Relaxed surfaces of CuNi7La16O32 (P-1)

Miller indices refer to the conventional cell with roughly a = 10.9 Å, b = 11.2 Å, c = 6.8 Å, alpha = 90.0°, beta = 113.6°, gamma = 90.0°. A slab's termination, or an adsorbate's site, needn't be the most stable one. Unless it was free, the lattice is the bulk crystal's, which may come from another functional.

A (-111) slab with H added as an adsorbate (2 Cu, 1 H, 32 La, 14 Ni and 64 O atoms, net moment 3 μB), relaxed in r2SCAN+U with the first 34 atoms held:
113
Lattice="10.3128 0 0 -1.6338 12.9972 0 0 0 26.9693" pbc="T T F"
O 5.851 0.954 6.89
O 0.056 7.333 6.894
O 1.156 1.843 7.047
O 5.481 8.391 7.034
O 6.668 5.083 7.142
O 0.621 11.53 7.111
La 2.767 12.436 7.714
La 6.699 2.847 7.8
La 8.822 5.952 7.821
Cu 1.543 6.281 7.84
La 0.726 9.302 7.824
Ni 9.94 2.847 7.904
O 0.576 4.57 7.898
Ni 3.938 9.366 7.91
O 4.866 11.09 7.872
O 8.635 1.4 8.016
O 2.675 7.855 8.018
Ni 5.728 12.88 7.974
La 5.086 6.445 8.117
La -0.92 12.911 8.154
La 2.603 3.024 8.291
La 6.928 9.559 8.284
O 2.821 5.373 9.081
O 7.136 11.882 9.137
O 3.018 0.741 9.194
O 7.349 7.311 9.175
O 2.477 10.497 9.297
O 8.468 4.006 9.389
O 5.161 3.492 9.455
O -0.813 10.018 9.46
O 6.265 0.404 9.603
O 0.442 2.326 9.578
O 4.784 8.843 9.577
O 0.137 6.844 9.736
La 8.769 1.222 10.532
La 0.57 4.609 10.513
La 2.802 7.67 10.477
La 4.914 11.086 10.529
Ni 3.829 4.66 10.689
O 5.006 6.232 10.654
Ni 8.145 11.172 10.729
O -0.988 12.735 10.671
Ni 1.631 1.424 10.838
Ni 5.97 7.937 10.847
O 2.632 3.114 10.861
O 6.939 9.641 10.9
La 4.822 1.612 11
La 9.131 8.136 11.04
La 7.029 4.746 11.101
La 1.065 11.223 11.08
O 1.512 8.984 11.882
O 7.331 2.446 11.991
O 2.81 0.561 12.157
O 2.485 5.774 12.15
O 7.151 7.052 12.157
O 6.777 12.309 12.153
O 4.812 3.946 12.262
O -1.198 10.486 12.317
O 3.486 11.711 12.336
O 9.482 5.214 12.373
O 0.284 2.072 12.453
O 4.673 8.577 12.49
La 4.925 6.269 13.295
La -1.049 12.773 13.289
La 2.751 2.948 13.381
La 7.111 9.426 13.458
O 5.008 1.394 13.554
Ni 5.983 3.101 13.58
O -0.984 7.888 13.6
Cu 0.041 9.598 13.557
Ni 8.132 6.343 13.745
O 6.942 4.795 13.794
Ni 2.141 12.873 13.754
La 9.159 3.306 13.884
La 1.035 6.446 13.862
La 3.162 9.781 13.851
O 0.916 11.35 13.888
La 5.387 12.958 13.907
O 1.17 4.118 14.686
O 7.143 2.22 14.893
O 1.193 8.716 14.883
O 5.549 10.586 14.854
O 2.512 1.152 15.022
O 6.778 7.524 14.994
O 9.476 0.482 15.054
O 3.569 7.096 15.073
O 4.521 3.83 15.189
O 3.083 12.202 15.443
O 9.056 5.653 15.465
O 8.581 10.183 15.467
La 4.961 1.559 16.11
La -0.947 8.001 16.12
La 6.889 4.641 16.294
La 0.926 11.064 16.325
Ni 0.223 4.665 16.444
O 9.271 3.121 16.469
O 1.161 6.42 16.471
La 5.223 8.191 16.531
O 3.29 9.657 16.486
Ni 4.468 11.244 16.47
La 0.92 1.722 16.611
Ni 7.925 1.732 16.601
Ni 2.026 8.171 16.555
O 5.426 12.978 16.573
La 3.205 5.13 16.687
La 7.543 11.718 16.71
O 5.307 6.066 17.333
O -0.668 12.49 17.33
O 6.389 2.736 17.423
O 0.496 9.145 17.441
O 1.757 3.62 17.492
O 5.861 10.25 17.853
H 5.539 10.386 18.748

A (-111) slab with H added as an adsorbate (2 Cu, 1 H, 32 La, 14 Ni and 64 O atoms, net moment 3 μB), relaxed in r2SCAN+U with the first 34 atoms held:
113
Lattice="10.3128 0 0 -1.6338 12.9972 0 0 0 26.9693" pbc="T T F"
O 5.851 0.954 6.89
O 0.056 7.333 6.894
O 1.156 1.843 7.047
O 5.481 8.391 7.034
O 6.668 5.083 7.142
O 0.621 11.53 7.111
La 2.767 12.436 7.714
La 6.699 2.847 7.8
La 8.822 5.952 7.821
Cu 1.543 6.281 7.84
La 0.726 9.302 7.824
Ni 9.94 2.847 7.904
O 0.576 4.57 7.898
Ni 3.938 9.366 7.91
O 4.866 11.09 7.872
O 8.635 1.4 8.016
O 2.675 7.855 8.018
Ni 5.728 12.88 7.974
La 5.086 6.445 8.117
La -0.92 12.911 8.154
La 2.603 3.024 8.291
La 6.928 9.559 8.284
O 2.821 5.373 9.081
O 7.136 11.882 9.137
O 3.018 0.741 9.194
O 7.349 7.311 9.175
O 2.477 10.497 9.297
O 8.468 4.006 9.389
O 5.161 3.492 9.455
O -0.813 10.018 9.46
O 6.265 0.404 9.603
O 0.442 2.326 9.578
O 4.784 8.843 9.577
O 0.137 6.844 9.736
La 8.762 1.218 10.55
La 2.807 7.692 10.525
La 4.916 11.092 10.526
La 0.561 4.608 10.559
O 5.007 6.229 10.645
Ni 3.821 4.67 10.708
Ni 8.159 11.169 10.725
O -0.989 12.732 10.67
Ni 1.616 1.43 10.844
Ni 5.98 7.931 10.836
O 2.618 3.129 10.87
O 6.952 9.64 10.874
La 4.819 1.613 11.013
La 9.166 8.137 11.046
La 7.015 4.752 11.114
La 1.07 11.222 11.091
O 1.408 8.943 11.82
O 7.32 2.461 11.991
O 7.168 7.04 12.145
O 6.799 12.297 12.15
O 2.776 0.586 12.161
O 2.467 5.792 12.152
O 4.801 3.969 12.276
O -1.135 10.461 12.306
O 3.466 11.728 12.278
O 9.486 5.248 12.4
O 0.246 2.07 12.454
O 4.646 8.588 12.459
La 4.922 6.303 13.327
La -1.091 12.766 13.319
La 2.736 2.947 13.41
La 7.115 9.427 13.394
O 4.959 1.423 13.541
Ni 5.962 3.105 13.595
O -0.973 7.956 13.632
Cu 0.014 9.635 13.627
Ni 2.129 12.871 13.694
O 6.951 4.793 13.813
Ni 8.13 6.373 13.768
O 0.934 11.311 13.803
La 9.124 3.306 13.891
La 1.031 6.504 13.901
La 3.251 9.861 13.937
La 5.373 12.909 13.955
O 1.134 4.148 14.68
O 5.688 10.566 14.749
O 1.238 8.824 14.849
O 7.095 2.183 14.907
O 6.724 7.531 14.932
O 9.408 0.471 15.063
O 2.451 1.086 15.055
O 3.546 7.144 15.069
O 4.47 3.819 15.196
O 3.164 12.17 15.227
O 8.769 10.351 15.3
O 9.008 5.734 15.528
La 4.927 1.526 16.116
La 9.25 8.1 16.225
La 6.858 4.636 16.312
La 0.865 11.164 16.33
O 9.208 3.135 16.448
Ni 0.18 4.707 16.433
O 1.139 6.491 16.465
Ni 2.004 8.256 16.549
La 0.835 1.718 16.635
Ni 7.871 1.706 16.622
La 5.276 8.229 16.567
O 3.369 9.676 16.606
La 3.165 5.158 16.682
La 7.453 11.586 16.656
O 5.399 12.923 16.664
Ni 4.124 11.447 16.771
O 5.265 6.071 17.306
O -0.805 12.48 17.325
O 6.336 2.727 17.42
O 0.486 9.235 17.411
O 1.681 3.652 17.466
O 7.338 9.161 17.671
H 7.555 9.118 18.609

A (-111) slab with H added as an adsorbate (2 Cu, 1 H, 32 La, 14 Ni and 64 O atoms, net moment 3 μB), relaxed in r2SCAN+U with the first 34 atoms held:
113
Lattice="10.3128 0 0 -1.6338 12.9972 0 0 0 26.9693" pbc="T T F"
O 1.79 3.611 6.91
O 6.043 10.148 6.89
O 6.456 2.706 7.048
O 5.367 6.005 7.141
O 0.528 9.17 7.055
O -0.586 12.497 7.121
La 7.533 11.646 7.687
La 0.949 1.718 7.824
La 3.231 5.114 7.753
La 5.277 8.239 7.823
Ni 8.005 1.712 7.897
O 1.15 6.46 7.907
O 5.438 12.994 7.902
O 9.307 3.162 7.999
Ni 0.265 4.681 7.979
Ni 2.049 8.186 7.951
Ni 4.572 11.194 7.997
O 3.322 9.656 8.056
La 0.943 11.103 8.146
La 6.93 4.625 8.156
La 5.024 1.519 8.303
La -0.959 8.027 8.283
O 8.769 10.236 9.041
O 9.159 5.685 9.11
O 3.15 12.19 9.11
O 4.588 3.793 9.232
O 9.505 0.558 9.382
O 3.512 7.053 9.394
O 2.455 1.058 9.51
O 6.804 7.546 9.484
O 7.184 2.229 9.572
O 1.347 4.142 9.625
O 1.19 8.738 9.613
O 5.662 10.665 9.643
La 9.187 3.33 10.547
La 1.087 6.445 10.542
La 3.208 9.819 10.605
La 5.436 12.962 10.552
O 6.985 4.819 10.658
Ni 8.162 6.39 10.706
O 0.978 11.283 10.661
Ni 2.178 12.861 10.737
Ni 6.01 3.12 10.844
Cu 0.015 9.631 10.829
O 5.028 1.407 10.904
O -0.945 7.959 10.865
La 2.806 2.935 11.037
La 7.123 9.45 10.992
La 4.964 6.304 11.12
La -1.014 12.813 11.12
O 0.323 2.105 11.997
O 4.714 8.655 12.012
O 9.515 5.253 12.12
O -1.157 10.483 12.097
O 4.84 3.958 12.151
O 3.544 11.723 12.162
O 2.846 0.554 12.311
O 2.454 5.772 12.347
O 7.169 7.103 12.253
O 6.851 12.284 12.335
O 7.399 2.479 12.433
O 1.523 8.963 12.571
La 7.099 4.788 13.323
La 4.906 1.601 13.419
La 9.193 8.139 13.359
La 1.093 11.221 13.383
Ni 1.673 1.437 13.606
O 2.69 3.099 13.579
Ni 5.998 7.921 13.605
O 7.005 9.624 13.634
Ni 3.848 4.662 13.693
O 5.008 6.23 13.711
Ni 8.196 11.186 13.743
O -0.972 12.77 13.803
La 8.816 1.25 13.883
La 0.604 4.639 13.944
La 4.961 11.012 13.925
La 2.742 7.688 14.006
O 6.521 0.373 14.644
O 0.273 6.938 14.694
O 0.535 2.369 14.911
O -0.681 10.06 14.855
O 5.264 3.51 15.03
O 8.525 4.043 15.041
O 4.843 8.651 15.037
O 7.322 7.116 15.114
O 2.548 10.425 15.104
O 3.156 0.732 15.225
O 2.966 5.313 15.373
O 7.305 11.798 15.535
La 2.699 3.006 16.124
La 5.099 6.297 16.171
La 7.091 9.459 16.186
La -0.898 12.958 16.329
O 8.732 1.418 16.435
Ni 5.803 12.85 16.425
Ni 3.847 9.368 16.531
O 4.853 11.07 16.533
Ni -0.281 2.913 16.586
La 6.826 2.874 16.645
O 0.512 4.714 16.64
La 8.806 6.108 16.645
O 2.499 7.909 16.586
La 0.554 9.313 16.673
La 2.804 12.392 16.716
Cu 1.654 6.224 16.762
O 6.729 5.134 17.301
O 8.832 8.397 17.271
O 0.675 11.529 17.319
O 5.926 0.941 17.424
O 1.246 1.895 17.431
O 5.307 8.346 17.628
H 5.284 8.345 18.588

A (-111) slab (2 Cu, 32 La, 14 Ni and 64 O atoms, net moment 2 μB), relaxed in r2SCAN+U with the first 34 atoms held:
112
Lattice="10.3128 0 0 -1.6338 12.9972 0 0 0 26.9693" pbc="T T F"
O 1.79 3.611 6.91
O 6.043 10.148 6.89
O 6.456 2.706 7.048
O 5.367 6.005 7.141
O 0.528 9.17 7.055
O -0.586 12.497 7.121
La 7.533 11.646 7.687
La 0.949 1.718 7.824
La 3.231 5.114 7.753
La 5.277 8.239 7.823
Ni 8.005 1.712 7.897
O 1.15 6.46 7.907
O 5.438 12.994 7.902
O 9.307 3.162 7.999
Ni 0.265 4.681 7.979
Ni 2.049 8.186 7.951
Ni 4.572 11.194 7.997
O 3.322 9.656 8.056
La 0.943 11.103 8.146
La 6.93 4.625 8.156
La 5.024 1.519 8.303
La -0.959 8.027 8.283
O 8.769 10.236 9.041
O 9.159 5.685 9.11
O 3.15 12.19 9.11
O 4.588 3.793 9.232
O 9.505 0.558 9.382
O 3.512 7.053 9.394
O 2.455 1.058 9.51
O 6.804 7.546 9.484
O 7.184 2.229 9.572
O 1.347 4.142 9.625
O 1.19 8.738 9.613
O 5.662 10.665 9.643
La 9.183 3.328 10.547
La 1.085 6.444 10.537
La 5.435 12.958 10.55
La 3.213 9.824 10.603
O 6.986 4.816 10.66
Ni 8.169 6.383 10.72
O 0.974 11.289 10.654
Ni 2.175 12.864 10.734
Cu 0.025 9.626 10.844
O 5.026 1.412 10.897
Ni 6.013 3.119 10.85
O -0.944 7.957 10.89
La 2.805 2.938 11.033
La 7.124 9.444 10.992
La 4.966 6.304 11.104
La -1.015 12.804 11.122
O 4.754 8.617 11.936
O 0.332 2.122 12.007
O 9.524 5.249 12.108
O -1.145 10.48 12.106
O 4.843 3.961 12.173
O 3.555 11.737 12.17
O 2.842 0.562 12.307
O 2.459 5.751 12.326
O 7.184 7.067 12.288
O 6.858 12.283 12.328
O 7.398 2.481 12.433
O 1.563 8.986 12.546
La 7.068 4.794 13.339
La 4.916 1.58 13.408
La 9.174 8.148 13.395
La 1.108 11.229 13.391
Ni 1.668 1.437 13.599
O 2.696 3.107 13.586
Ni 5.988 7.92 13.603
O 7.033 9.605 13.629
Ni 3.851 4.652 13.705
O 4.98 6.215 13.747
Ni 8.205 11.177 13.752
O -0.976 12.774 13.8
La 8.814 1.248 13.884
La 0.582 4.613 13.915
La 5.014 11.031 13.937
La 2.77 7.688 13.958
O 6.546 0.419 14.647
O 0.261 6.922 14.761
O 4.728 8.757 14.846
O -0.637 10.082 14.845
O 0.542 2.374 14.912
O 5.212 3.467 15.024
O 8.541 4.055 15.039
O 3.151 0.704 15.224
O 7.288 7.137 15.153
O 2.47 10.427 15.184
O 2.878 5.304 15.32
O 7.284 11.81 15.51
La 2.723 2.93 16.114
La 5.118 6.407 16.298
La 7.072 9.428 16.302
La -0.922 12.926 16.326
Ni 5.795 12.86 16.426
O 8.738 1.425 16.451
Ni 3.928 9.326 16.514
O 4.837 11.094 16.511
Ni -0.263 2.898 16.597
La 6.806 2.861 16.629
Cu 1.723 6.143 16.601
O 2.569 7.797 16.567
La 0.601 9.337 16.642
O 0.556 4.702 16.692
La 8.77 6.097 16.651
La 2.789 12.364 16.756
O 6.757 5.098 17.311
O 8.941 8.344 17.269
O 0.637 11.525 17.349
O 5.905 0.942 17.424
O 1.256 1.869 17.425
O 5.42 8.325 17.398
